Relaxed structures from a DFT study of an O vacancy holding one H in amorphous In-Ga-Zn oxide (In:Ga:Zn = 3:2:1)

They can include metastable forms and reference structures, such as a clean host or a free molecule. Learned potentials proposed many of the starting structures, and made any amorphous part.

A periodic cell (Ga24HIn36O101Zn12, charge +1), relaxed in r2SCAN:
174
Lattice="13.0706 0 0 0 13.0706 0 0 0 13.0706" pbc="T T T"
Zn 5.932 8.164 0.005
Ga 10.969 2.038 0.114
O 6.999 12.296 0.129
O 12.043 9.258 0.211
O 10.352 12.125 0.283
Ga 5.467 11.265 0.384
Zn 8.185 2.518 0.694
O 8.72 9.229 0.71
In 12.225 11.357 0.684
O 0.573 3.125 0.85
O 10.361 3.667 0.833
O 6.3 1.788 0.874
O 3.243 1.272 0.988
O 4.562 3.989 1.124
O 3.761 11.568 1.052
Ga 7.868 5.829 1.16
In 10.451 8.074 1.234
Zn 0.48 8.388 1.185
O 5.807 9.68 1.279
Zn 4.634 5.924 1.388
In 2.574 3.499 1.526
Ga 0.024 5.301 1.461
O 11.488 1.17 1.642
O 6.507 6.918 1.592
O 0.918 12.125 1.578
O 7.787 4.106 1.745
O 9.668 6.079 1.69
Ga 7.13 0.102 1.802
O 1.832 5.557 1.755
O 12.315 7.099 2.079
In 3.833 9.572 2.236
O 8.498 1.275 2.282
Ga 4.09 0.4 2.398
O 8.244 11.673 2.39
In 10.028 12.777 2.361
In 6.044 3.336 2.524
O 1.706 9.106 2.455
In 7.744 9.703 2.49
Ga 10.251 4.443 2.565
O 4.039 7.427 2.552
In 12.811 2.383 2.709
O 11.447 11.174 2.712
O 12.159 4.423 2.806
O 5.66 12.511 2.753
Zn 2.267 6.938 3.176
O 4.781 1.904 3.325
O 9.778 8.623 3.334
Ga 1.195 12.431 3.352
O 1.704 3.024 3.46
O 5.089 4.997 3.565
O 2.845 0.081 3.724
In 5.933 6.973 3.791
O 6.655 8.899 3.943
O 0.059 0.74 3.976
Ga 12.252 6.981 3.97
Ga 11.037 9.899 3.959
O 10.001 3.48 4.096
O 3.999 10.322 4.119
Zn 8.841 1.926 4.169
O 7.842 6.066 4.204
Ga 1.138 9.531 4.237
O 12.48 8.799 4.321
O 0.79 6.298 4.44
O 9.793 0.184 4.503
O 7.075 2.816 4.598
Ga 9.206 7.199 4.645
Zn 2.378 1.679 4.741
Zn 1.187 4.423 4.732
O 0.898 11.258 4.722
In 5.523 11.57 4.739
O 10.797 6.215 4.753
Ga 5.565 1.819 4.995
O 2.253 8.299 4.989
Ga 4.406 4.575 5.201
In 11.75 12.921 5.233
O 7.427 10.976 5.383
O 10.865 10.869 5.483
O 3.989 2.737 5.588
Zn 7.508 4.631 5.585
O 2.8 5.317 5.59
Zn 3.895 8.977 5.75
O 5.33 7.536 5.817
O 5.835 0.283 5.885
O 12.965 3.718 5.948
In 10.885 4.272 5.956
O 8.716 8.176 6.083
In 6.815 9.061 6.116
Ga 1.887 6.864 6.16
In 9.074 11.786 6.166
O 11.333 1.714 6.416
O 5.738 4.864 6.406
O 1.656 1.301 6.561
O 5.028 10.364 6.557
O 8.991 4.578 6.778
Ga 0.047 2.172 6.954
O 12.402 12.369 7.108
In 1.438 12.186 7.277
O 8.881 0.426 7.372
O 3.199 7.723 7.4
O 0.737 6.904 7.548
In 11.876 10.298 7.537
In 3.609 2.695 7.613
In 4.731 6.278 7.613
O 0.955 10.118 7.594
O 11.216 8.334 7.675
In 6.851 0.634 7.773
O 9.689 10.669 7.917
Ga 10.564 1.172 8.013
O 5.645 2.302 8.034
O 11.355 4.921 8.068
In 9.218 8.544 8.089
Zn 12.031 6.716 8.219
O 7.153 9.015 8.243
Ga 4.781 11.113 8.184
O 3.397 12.323 8.15
O 3.635 4.634 8.377
O 12.675 1.921 8.738
In 1.673 8.384 8.72
In 9.255 4.9 8.857
O 6.155 12.107 8.863
O 9.908 2.575 9.066
O 2.77 2.241 9.375
O 4.576 9.664 9.418
O 1.061 12.508 9.362
O 5.418 6.812 9.505
O 8.994 7.021 9.546
O 10.79 0.073 9.597
Ga 6.294 3.013 9.607
O 7.361 4.488 9.626
Ga 6.094 8.518 9.611
In 11.871 3.552 9.707
Zn 9.893 11.284 9.735
O 11.883 10.428 9.825
In 2.955 0.311 10.037
O 7.218 1.437 9.978
O 12.625 7.425 10.112
In 3.019 4.159 10.306
In 0.936 10.619 10.308
In 12.702 0.377 10.516
In 9.213 1.194 10.54
O 10.45 4.682 10.637
O 2.495 6.239 10.639
O 0.677 4.046 10.668
O 8.507 12.209 10.868
In 6.418 12.698 10.901
O 5.201 3.708 10.973
O 9.449 9.584 10.993
In 6.317 5.653 11.053
In 11.471 8.839 11.135
Ga 4.038 10.2 11.107
Ga 8.71 7.783 11.236
O 2.792 11.513 11.249
O 4.639 0.678 11.328
In 0.479 6.055 11.285
O 6.876 8.149 11.312
O 1.497 1.029 11.626
O 12.086 2.104 11.696
O 5.634 10.879 11.652
Ga 3.329 7.18 11.925
O 0.148 11.806 11.972
Ga 0.926 2.75 12.097
H 1.393 8.44 12.071
O 10.265 7.389 12.246
O 2.726 3.442 12.295
O 3.918 8.844 12.313
O 8.046 5.848 12.352
O 9.304 1.735 12.469
In 10.277 5.276 12.527
O 4.859 6.369 12.52
In 4.643 2.338 12.634
In 8.786 11.019 12.611
O 1.474 7.665 12.659
O 12.383 5.541 12.882
In 2.158 12.635 13.035

A periodic cell (Ga24HIn36O101Zn12, charge +1), relaxed in HSE06:
174
Lattice="13.0706 0 0 0 13.0706 0 0 0 13.0706" pbc="T T T"
Zn 5.941 8.155 0
Ga 10.957 2.056 0.113
O 12.033 9.262 0.211
O 6.996 12.265 0.156
O 10.333 12.124 0.295
Ga 5.459 11.244 0.376
Zn 8.151 2.488 0.69
O 8.732 9.251 0.722
In 12.206 11.363 0.661
O 0.597 3.079 0.848
O 10.356 3.691 0.82
O 6.269 1.773 0.885
O 3.252 1.243 0.978
O 3.757 11.52 1.041
O 4.53 3.982 1.141
Ga 7.871 5.815 1.141
In 10.44 8.075 1.238
Zn 0.475 8.399 1.171
O 5.809 9.669 1.279
Zn 4.652 5.922 1.392
In 2.557 3.502 1.533
Ga 0.014 5.333 1.478
O 0.906 12.121 1.539
O 11.45 1.196 1.647
O 6.515 6.899 1.592
O 7.741 4.095 1.705
O 9.658 6.077 1.697
Ga 7.118 0.079 1.82
O 1.82 5.551 1.761
O 12.309 7.104 2.083
In 3.84 9.571 2.242
O 8.48 1.26 2.28
Ga 4.085 0.425 2.416
O 8.233 11.676 2.441
In 10.02 12.775 2.366
In 6.024 3.337 2.521
O 1.719 9.076 2.454
In 7.738 9.715 2.476
Ga 10.262 4.446 2.557
O 4.055 7.433 2.557
In 12.814 2.371 2.687
O 11.428 11.165 2.679
O 12.162 4.406 2.789
O 5.641 12.536 2.786
Zn 2.267 6.954 3.165
O 4.757 1.93 3.343
O 9.797 8.615 3.326
Ga 1.171 12.431 3.317
O 1.687 3.02 3.469
O 5.094 5.005 3.574
O 2.812 0.091 3.699
In 5.953 6.976 3.787
O 0.011 0.715 3.928
O 6.723 8.873 3.945
Ga 11.043 9.906 3.94
Ga 12.248 6.993 3.976
O 9.985 3.511 4.096
O 4.053 10.311 4.111
Zn 8.846 1.939 4.152
O 7.838 6.066 4.231
Ga 1.137 9.521 4.227
O 12.479 8.804 4.309
O 0.784 6.305 4.44
O 9.802 0.189 4.5
O 7.062 2.818 4.596
Ga 9.201 7.209 4.637
Zn 1.15 4.423 4.742
O 0.892 11.246 4.665
Zn 2.353 1.663 4.761
O 10.796 6.228 4.757
In 5.53 11.585 4.76
Ga 5.558 1.831 4.997
O 2.256 8.3 4.986
Ga 4.382 4.587 5.19
In 11.747 12.931 5.24
O 7.415 10.992 5.419
O 10.856 10.872 5.458
O 3.982 2.739 5.618
Zn 7.494 4.631 5.607
O 2.777 5.305 5.611
Zn 3.913 8.979 5.728
O 5.354 7.544 5.812
O 5.822 0.301 5.896
O 12.924 3.712 5.956
In 10.868 4.303 5.961
O 8.716 8.18 6.079
In 6.825 9.069 6.115
Ga 1.893 6.871 6.161
In 9.088 11.772 6.158
O 11.315 1.69 6.437
O 5.697 4.865 6.416
O 1.545 1.213 6.502
O 5.03 10.373 6.559
O 8.988 4.581 6.801
Ga 0.017 2.162 6.957
O 12.364 12.341 7.105
In 1.405 12.205 7.285
O 8.875 0.396 7.372
O 3.216 7.734 7.387
O 0.951 10.138 7.528
In 11.875 10.286 7.526
In 4.752 6.315 7.619
O 0.757 6.952 7.556
In 3.776 2.812 7.65
O 11.219 8.332 7.658
In 6.864 0.624 7.769
O 9.694 10.656 7.909
Ga 10.542 1.154 8.022
O 5.762 2.343 8.049
O 11.352 4.935 8.08
In 9.229 8.536 8.07
Zn 12.058 6.733 8.245
O 7.171 9.01 8.235
Ga 4.77 11.123 8.178
O 3.369 12.303 8.167
O 3.676 4.696 8.441
O 12.687 1.933 8.75
In 1.7 8.461 8.666
In 9.27 4.915 8.871
O 6.132 12.132 8.858
O 9.911 2.55 9.085
O 2.832 2.25 9.319
O 4.596 9.677 9.416
O 1.048 12.513 9.362
O 5.467 6.827 9.498
O 9.02 7.035 9.543
O 10.79 0.061 9.607
Ga 6.118 8.539 9.614
Ga 6.363 3.004 9.662
In 11.87 3.551 9.698
O 7.398 4.493 9.667
Zn 9.897 11.264 9.73
O 11.894 10.389 9.816
In 2.948 0.323 10.019
O 7.24 1.415 10.014
O 12.589 7.389 10.156
In 3.017 4.138 10.325
In 0.923 10.635 10.307
In 12.699 0.381 10.514
In 9.227 1.167 10.557
O 10.456 4.663 10.643
O 0.671 4.031 10.679
O 2.498 6.19 10.694
O 8.496 12.194 10.874
In 6.41 12.692 10.894
O 5.231 3.696 10.993
O 9.47 9.583 11.013
In 6.314 5.651 11.052
In 11.473 8.828 11.144
Ga 4.027 10.207 11.093
Ga 8.717 7.783 11.232
O 2.779 11.515 11.247
O 4.637 0.684 11.305
In 0.488 6.039 11.292
O 6.897 8.186 11.311
O 1.507 1.014 11.61
O 5.615 10.898 11.644
O 12.091 2.082 11.709
Ga 3.335 7.179 11.928
O 0.117 11.804 11.949
H 1.395 8.434 12.047
Ga 0.927 2.726 12.096
O 2.734 3.406 12.287
O 8.044 5.867 12.338
O 10.258 7.388 12.264
O 3.927 8.84 12.278
O 9.302 1.754 12.461
In 10.292 5.285 12.517
O 4.87 6.375 12.518
In 4.633 2.318 12.638
O 1.478 7.676 12.649
In 8.789 11.015 12.605
O 12.396 5.533 12.888
In 2.172 12.627 13.029
